Relaxed point defects in Sc2In4O9 (P-3c1)

Each is one defect in a periodic cell, named by the atoms that it adds and removes. Nearby atoms may have rearranged, and its site needn't be the most stable one. Unless it was free, the lattice is the bulk crystal's, which may come from another functional.

In in place of one O atom (In33O71Sc16, charge +4, atomic moments summing to 0.6 μB), loosely relaxed in r2SCAN:
120
Lattice="10.8826 0 0 5.4413 9.4246 0 0 0 14.5235" pbc="T T T"
In 8.182 7.838 0.35
In 5.398 3.182 0.375
In 10.918 3.311 0.441
In 13.498 7.807 0.366
O 6.16 7.936 1.143
O 9.075 0.109 1.241
O 3.492 0.207 1.199
O 0.924 1.499 1.195
O 6.504 1.57 1.249
O 3.431 3.024 1.185
O 8.97 2.957 1.188
O 6.289 4.948 1.196
O 11.782 5.005 1.186
O 9.239 6.216 1.166
O 3.831 6.299 1.191
O 11.586 7.767 1.177
Sc 5.397 0.019 2.112
Sc 8.154 4.731 2.106
Sc 13.613 4.76 2.121
Sc 5.448 9.422 2.582
In 2.739 1.612 2.78
In 8.117 1.604 2.825
In 5.43 6.275 2.77
In 10.869 6.321 2.768
O 4.658 1.393 3.609
O 7.349 3.394 3.596
O 12.76 3.361 3.573
O 4.283 4.712 3.598
O 9.736 4.713 3.575
O 7.377 6.147 3.57
O 12.813 6.111 3.601
O 10.065 8.09 3.601
O 12.468 9.409 3.593
O 1.608 0.092 3.768
O 10.011 1.373 3.765
O 4.696 8.005 3.776
In 5.431 3.162 4.497
In 10.87 3.18 4.525
In 8.173 7.867 4.537
In 13.579 7.86 4.53
Sc 5.433 0.013 5.162
Sc 8.16 4.735 5.155
Sc 13.588 4.73 5.16
Sc 10.877 0.022 5.395
O 6.219 1.718 6.016
O 3.795 3.204 6.018
O 9.231 3.223 6.036
O 6.297 4.545 6.009
O 11.73 4.572 6.028
O 8.949 6.42 6.029
O 14.362 6.415 6.038
O 11.945 7.91 6.038
O 11.671 1.744 6.084
O 6.531 7.897 6.092
O 9.032 9.255 6.052
O 14.435 9.265 6.091
In 2.753 1.592 6.894
In 8.135 1.613 6.893
In 5.425 6.257 6.871
In 10.873 6.302 6.909
In 5.446 3.146 7.584
In 10.893 3.194 7.594
In 8.172 7.833 7.617
In 13.566 7.853 7.604
O 1.882 0.196 8.417
O 9.779 1.576 8.417
O 7.095 6.187 8.437
O 4.649 7.697 8.417
O 7.29 0.182 8.473
O 4.367 1.549 8.476
O 1.938 3.031 8.482
O 7.369 3.015 8.483
O 4.575 4.868 8.454
O 10.033 4.894 8.494
O 12.522 6.244 8.481
O 10.093 7.736 8.495
Sc 10.862 0.022 9.04
Sc 5.434 0.023 9.344
Sc 2.728 4.718 9.339
Sc 8.168 4.699 9.342
In 5.446 6.221 9.936
In 2.728 1.584 9.979
In 8.146 1.56 9.982
In 10.899 6.309 9.987
O 6.426 7.999 10.616
O 11.611 1.411 10.783
O 14.755 9.35 10.75
O 3.842 0.038 10.921
O 6.242 1.371 10.912
O 3.478 3.338 10.923
O 6.597 4.712 10.903
O 12.059 4.778 10.899
O 9.011 6.009 10.919
O 3.565 6.088 10.924
O 11.648 8.072 10.912
O 8.951 3.259 10.965
In 10.921 3.228 11.646
In 5.428 3.149 11.739
In 8.274 7.797 11.706
In 13.576 7.845 11.716
Sc 5.572 9.217 11.824
Sc 5.46 0.033 12.399
Sc 8.14 4.708 12.41
Sc 13.6 4.712 12.404
O 15.357 7.968 13.232
O 4.694 1.714 13.324
O 12.403 3.104 13.294
O 7.049 3.227 13.334
O 4.556 4.53 13.314
O 10.028 4.461 13.31
O 12.821 6.44 13.291
O 7.364 6.477 13.277
O 9.768 7.942 13.305
O 7.156 9.337 13.269
O 12.82 9.267 13.311
In 2.775 1.603 14.14
In 5.435 6.243 14.148
In 10.85 6.31 14.126
In 8.01 1.623 14.235
In 10.757 0.139 14.428
